Relaxed structures from a DFT study of gaseous SiH2Et; name: ethyldihydridosilicon

They can include metastable forms and fragments. An ion may have rearranged or come apart. Learned potentials proposed many of the starting structures.

The neutral form of SiH2Et (2 C, 7 H and 1 Si atoms, doublet), relaxed in ωB97X-D3(BJ):
10
pbc="F F F"
Si -1.349 0.889 -0.555
H -0.882 2.243 -0.142
H -1.113 0.722 -2.017
C 1.054 -0.419 0.21
C -0.467 -0.454 0.426
H 1.306 -0.564 -0.844
H 1.474 0.542 0.52
H 1.553 -1.204 0.785
H -0.871 -1.427 0.131
H -0.704 -0.328 1.487

The cation of SiH2Et (2 C, 7 H and 1 Si atoms, charge +1, singlet), relaxed in ωB97X-D3(BJ):
10
pbc="F F F"
Si -0.809 0.717 -0.678
H -0.703 2.148 -0.381
H -0.939 0.281 -2.073
C 0.9 -0.312 0.219
C -0.601 -0.497 0.632
H 1.083 0.439 -0.635
H 1.502 0.116 1.017
H 1.333 -1.22 -0.194
H -0.967 -1.501 0.443
H -0.799 -0.172 1.648

The anion of SiH2Et (2 C, 7 H and 1 Si atoms, charge -1, singlet), relaxed in ωB97X-D3(BJ):
10
pbc="F F F"
Si -1.399 1.14 -0.514
H -0.435 2.188 0.086
H -0.652 1.043 -1.863
C 0.946 -0.537 0.21
C -0.577 -0.429 0.316
H 1.253 -0.548 -0.841
H 1.421 0.338 0.666
H 1.359 -1.437 0.693
H -1.042 -1.321 -0.127
H -0.874 -0.438 1.374
